Relaxed surfaces of DyTaN2 (P63/mmc)

Miller indices refer to the conventional cell with roughly a = 3.2 Å, c = 11.1 Å. A slab's termination, or an adsorbate's site, needn't be the most stable one. Unless it was free, the lattice is the bulk crystal's, which may come from another functional.

A (10-10) slab (8 Dy, 16 N and 8 Ta atoms), relaxed in r2SCAN:
32
Lattice="3.1691 0 0 0 11.0708 0 0 0 27.2328" pbc="T T F"
Ta 1.585 8.303 7.997
N 0 6.986 8.573
N 0 9.62 8.573
Dy 1.585 0.043 9.421
Dy 1.585 5.492 9.421
N 0 1.449 10.438
N 0 4.086 10.438
Ta 0 8.303 10.469
Ta 1.585 2.768 11.315
N 1.585 6.984 11.296
N 1.585 9.622 11.296
Dy 0 5.538 12.236
Dy 0 11.068 12.236
N 1.585 1.482 13.14
N 1.585 4.053 13.14
Ta 1.585 8.303 13.19
Ta 0 2.768 14.043
N 0 7.017 14.093
N 0 9.589 14.093
Dy 1.585 0.003 14.997
Dy 1.585 5.532 14.997
N 0 1.448 15.937
N 0 4.087 15.937
Ta 0 8.303 15.918
Ta 1.585 2.768 16.763
N 1.585 6.985 16.794
N 1.585 9.621 16.794
Dy 0 5.579 17.812
Dy 0 11.028 17.812
N 1.585 1.45 18.66
N 1.585 4.085 18.66
Ta 0 2.768 19.236

A (0001) slab (4 Dy, 8 N and 4 Ta atoms), relaxed in r2SCAN:
16
Lattice="3.1691 0 0 0 5.489 0 0 0 26.4108" pbc="T T F"
Dy 0 0.077 7.923
N 1.585 4.6 9.134
N 0 1.793 9.244
Ta 0 3.613 10.398
Ta 1.585 0.952 10.472
N 1.585 4.555 11.704
N 0 1.851 11.76
Dy 1.585 2.759 13.246
Dy 0 5.474 13.165
N 1.585 0.893 14.651
N 0 3.678 14.707
Ta 0 1.792 15.939
Ta 1.585 4.62 16.012
N 1.585 0.951 17.167
N 0 3.633 17.277
Dy 1.585 2.668 18.488

A (10-12) slab (10 Dy, 20 N and 10 Ta atoms), relaxed in r2SCAN:
40
Lattice="3.1691 0 0 0 12.3568 0 0 0 28.1254" pbc="T T F"
N 0 7.362 7.884
Dy 1.585 8.658 8.8
N 1.585 4.316 8.891
Dy 0 2.541 9.035
Ta 0 5.811 8.951
N 1.585 0.756 9.316
Ta 0 11.626 9.72
N 1.585 6.599 10.189
N 0 9.619 10.541
Ta 1.585 4.565 11.245
N 0 3.019 11.358
Dy 1.585 1.337 11.604
Dy 0 7.579 11.585
N 0 11.931 11.776
Ta 1.585 10.354 11.995
N 0 5.329 12.606
N 1.585 8.404 13.093
Ta 0 3.358 13.65
N 1.585 1.811 13.903
Dy 0 0.083 14.063
Dy 1.585 6.261 14.063
N 1.585 10.711 14.223
Ta 0 9.164 14.476
N 1.585 4.119 15.032
N 0 7.194 15.52
Ta 1.585 2.169 16.13
N 0 0.592 16.349
Dy 0 4.943 16.541
Dy 1.585 11.185 16.521
N 0 9.503 16.767
Ta 1.585 7.957 16.881
N 0 2.903 17.585
N 1.585 5.923 17.936
Ta 0 0.896 18.405
N 1.585 11.767 18.81
Dy 0 9.981 19.09
Ta 0 6.712 19.174
N 1.585 8.206 19.234
Dy 1.585 3.864 19.326
N 0 5.161 20.241

A (10-11) slab (16 Dy, 32 N and 16 Ta atoms), relaxed in r2SCAN:
64
Lattice="3.1691 0 0 0 22.8118 0 0 0 25.9954" pbc="T T F"
Dy 0 0.037 7.739
Ta 0 8.246 8.091
Ta 1.585 19.982 8.293
N 1.585 6.845 8.353
N 0 18.568 8.458
Dy 0 5.208 8.868
N 1.585 9.401 8.92
Dy 1.585 16.886 8.907
N 1.585 1.117 9.017
N 0 12.858 9.121
N 0 21.029 9.272
N 0 15.372 9.542
N 1.585 3.652 9.599
Dy 0 10.828 9.902
Ta 1.585 13.708 10.022
Ta 0 2.188 10.181
Ta 1.585 7.74 10.502
Dy 1.585 22.164 10.51
Ta 0 19.286 10.718
N 0 6.276 11.016
N 1.585 17.804 11.135
N 1.585 11.988 11.401
N 0 8.832 11.6
N 0 0.544 11.743
Dy 1.585 4.687 11.653
Dy 0 16.157 11.666
N 1.585 20.273 11.955
N 1.585 14.474 12.13
N 0 3.05 12.223
Ta 0 13.007 12.68
Dy 1.585 10.104 12.756
Ta 1.585 1.61 12.859
Ta 0 7.154 13.136
Dy 0 21.472 13.239
Ta 1.585 18.569 13.315
N 1.585 5.714 13.772
N 0 17.102 13.866
N 0 11.303 14.041
Dy 0 4.078 14.343
N 1.585 8.22 14.253
Dy 1.585 15.42 14.329
N 1.585 22.744 14.395
N 0 19.588 14.594
N 0 13.772 14.861
N 1.585 2.488 14.98
Ta 1.585 12.29 15.277
Ta 0 1.024 15.494
Dy 0 9.412 15.486
Ta 1.585 6.576 15.814
Ta 0 17.868 15.973
Dy 1.585 20.748 16.093
N 0 5.113 16.396
N 1.585 16.204 16.453
N 1.585 10.547 16.724
N 1.585 18.718 16.874
N 0 7.648 16.979
Dy 1.585 3.557 17.127
Dy 0 14.69 17.088
N 0 22.175 17.075
N 1.585 13.008 17.537
N 0 1.919 17.642
Ta 0 11.594 17.702
Ta 1.585 0.518 17.904
Dy 1.585 8.727 18.257

A (20-21) slab (16 Dy, 32 N and 16 Ta atoms), relaxed in r2SCAN with the first 27 atoms held:
64
Lattice="3.1691 0 0 1.5845 22.311 0 0 0 27.8234" pbc="T T F"
Ta 3.169 18.777 11.755
Dy 3.169 4.818 11.869
Ta 1.585 13.171 11.982
N 1.585 0.676 12.277
Dy 3.169 10.311 12.55
N 1.585 17.382 12.504
N 1.585 3.241 12.595
N 1.585 19.947 12.822
Ta 1.585 7.452 13.117
Dy 3.169 15.805 13.231
Ta 3.169 1.846 13.344
N 1.585 11.663 13.639
N 3.169 6.057 13.866
Dy 3.169 21.298 13.912
N 1.585 14.228 13.957
N 3.169 8.622 14.184
Ta 1.585 18.439 14.479
Dy 1.585 4.481 14.593
Ta 3.169 12.833 14.706
N 3.169 0.339 15.001
N 3.169 17.044 15.228
N 3.169 2.904 15.319
Dy 1.585 9.974 15.274
N 3.169 19.609 15.546
Ta 3.169 7.115 15.841
Dy 1.585 15.467 15.954
Ta 1.585 1.509 16.068
Ta 1.585 8.077 7.991
N 3.169 6.699 8.405
Dy 3.169 22.026 8.39
N 3.169 9.317 8.721
Dy 1.585 5.097 9.054
Ta 1.585 19.136 9.297
N 3.169 0.971 9.536
N 3.169 17.728 9.685
Dy 1.585 10.692 9.755
N 3.169 3.59 9.908
N 3.169 20.324 10.108
Ta 3.169 7.779 10.439
Dy 1.585 16.163 10.436
Ta 1.585 2.168 10.611
N 3.169 11.968 10.946
N 1.585 6.368 11.096
Dy 1.585 21.647 11.164
N 3.169 14.596 11.264
N 1.585 8.993 11.424
N 3.169 11.275 16.399
N 1.585 5.711 16.545
N 3.169 13.885 16.728
N 1.585 8.303 16.871
Dy 1.585 20.927 16.867
Ta 3.169 18.092 17.203
Dy 3.169 4.199 17.375
Ta 1.585 12.472 17.385
N 1.585 0.07 17.785
N 1.585 16.519 17.94
N 1.585 19.05 17.967
N 1.585 2.654 18.094
Dy 3.169 9.55 18.059
Ta 3.169 1.291 18.511
Dy 3.169 15.122 18.792
N 1.585 10.91 19.104
N 1.585 13.506 19.443
Ta 3.169 12.132 19.84
